Relaxed surfaces of BeGa2Se4 (I-4)

Miller indices refer to the conventional cell with roughly a = 5.4 Å, c = 10.8 Å. A slab's termination, or an adsorbate's site, needn't be the most stable one. Unless it was free, the lattice is the bulk crystal's, which may come from another functional.

A (100) slab (4 Be, 8 Ga and 16 Se atoms), relaxed in r2SCAN:
28
Lattice="5.3751 0 0 0 10.8609 0 0 0 24.9764" pbc="T T F"
Se 4.073 9.589 6.916
Se 1.443 6.633 7.047
Ga 0.017 8.056 8.184
Be 2.353 5.834 8.759
Ga 3.031 10.423 8.784
Se 1.319 4.072 9.627
Se 4.194 1.406 9.778
Se 3.944 6.857 9.807
Se 1.224 9.48 9.916
Ga 2.668 2.735 11.142
Ga 5.331 5.429 11.142
Be 0.037 0.055 11.166
Se 4.051 9.511 12.338
Se 1.22 1.378 12.511
Se 1.467 6.809 12.465
Se 4.012 4.081 12.638
Be 2.65 5.485 13.811
Ga 0.02 8.166 13.834
Ga 2.731 10.859 13.835
Se 1.464 4.05 15.06
Se 4.119 1.426 15.17
Se 3.868 6.837 15.198
Se 1.369 9.503 15.35
Be 0.335 0.404 16.217
Ga 5.031 4.992 16.192
Ga 2.67 2.625 16.793
Se 1.244 1.203 17.929
Se 3.989 4.159 18.06

A (102) slab (6 Be, 12 Ga and 24 Se atoms), relaxed in r2SCAN with the first 14 atoms held:
42
Lattice="5.3751 0 0 0 15.2815 0 0 0 23.6939" pbc="T T F"
Se 4.03 5.902 10.79
Ga 0 0.078 10.899
Se 3.888 1.995 10.907
Ga 0 3.899 10.899
Be 0 7.719 10.899
Se 4.174 9.637 10.905
Se 4.033 13.342 10.994
Se 1.342 11.653 12.7
Se 1.487 0.106 12.815
Ga 2.688 5.828 12.809
Se 1.201 7.745 12.817
Ga 2.688 9.649 12.809
Be 2.688 13.469 12.809
Se 1.345 3.81 12.904
Se 4.4 5.792 6.274
Se 3.723 2.016 6.986
Se 3.997 9.67 6.973
Se 4.08 13.269 6.962
Ga 5.121 7.622 7.441
Ga 5.016 3.817 7.451
Be 5.055 11.548 7.615
Se 1.317 0.166 8.845
Be 2.716 1.929 8.925
Ga 2.787 13.524 8.889
Se 1.469 3.927 8.995
Ga 2.63 9.65 9.041
Se 1.402 7.542 9.113
Se 1.238 11.563 9.096
Se 4.134 2.108 14.56
Be 5.343 3.969 14.705
Se 4.202 5.9 14.703
Se 4.033 9.505 14.783
Ga 0.068 11.556 14.821
Se 3.865 13.439 14.784
Ga 0.052 15.237 14.757
Ga 2.355 2.018 16.067
Be 2.37 9.674 16.232
Ga 2.442 6.053 16.291
Se 1.175 4.025 16.661
Se 1.323 0.103 16.787
Se 1.284 11.398 16.795
Se 1.62 7.91 17.251

A (100) slab (6 Be, 12 Ga and 24 Se atoms), relaxed in r2SCAN with the first 18 atoms held:
42
Lattice="5.3751 0 0 0 10.8609 0 0 0 30.3514" pbc="T T F"
Se 4.03 9.493 12.345
Se 1.201 1.368 12.49
Se 1.487 6.798 12.487
Se 4.033 4.063 12.631
Ga 2.688 0 13.832
Be 2.688 5.43 13.832
Ga 0 8.146 13.832
Se 1.342 4.063 15.033
Se 4.174 1.368 15.174
Se 3.888 6.798 15.177
Se 1.345 9.493 15.319
Be 0 0 16.519
Ga 2.688 2.715 16.519
Ga 0 5.43 16.519
Se 4.03 9.493 17.72
Se 1.201 1.368 17.865
Se 1.487 6.798 17.862
Se 4.033 4.063 18.006
Se 4.072 9.573 6.916
Se 1.448 6.621 7.048
Ga 0.018 8.042 8.183
Be 2.36 5.827 8.761
Ga 3.026 10.402 8.784
Se 1.321 4.066 9.625
Se 4.189 1.389 9.768
Se 3.95 6.847 9.812
Se 1.219 9.459 9.917
Ga 2.673 2.73 11.133
Ga 5.353 5.431 11.147
Be 0.018 0.028 11.157
Ga 2.709 0.001 19.204
Be 2.669 5.458 19.195
Ga 0.015 8.16 19.218
Se 1.468 4.028 20.434
Se 4.112 1.417 20.539
Se 3.873 6.82 20.583
Se 1.366 9.496 20.727
Be 0.327 0.397 21.591
Ga 5.037 4.972 21.568
Ga 2.669 2.611 22.169
Se 1.24 1.19 23.304
Se 3.991 4.143 23.435
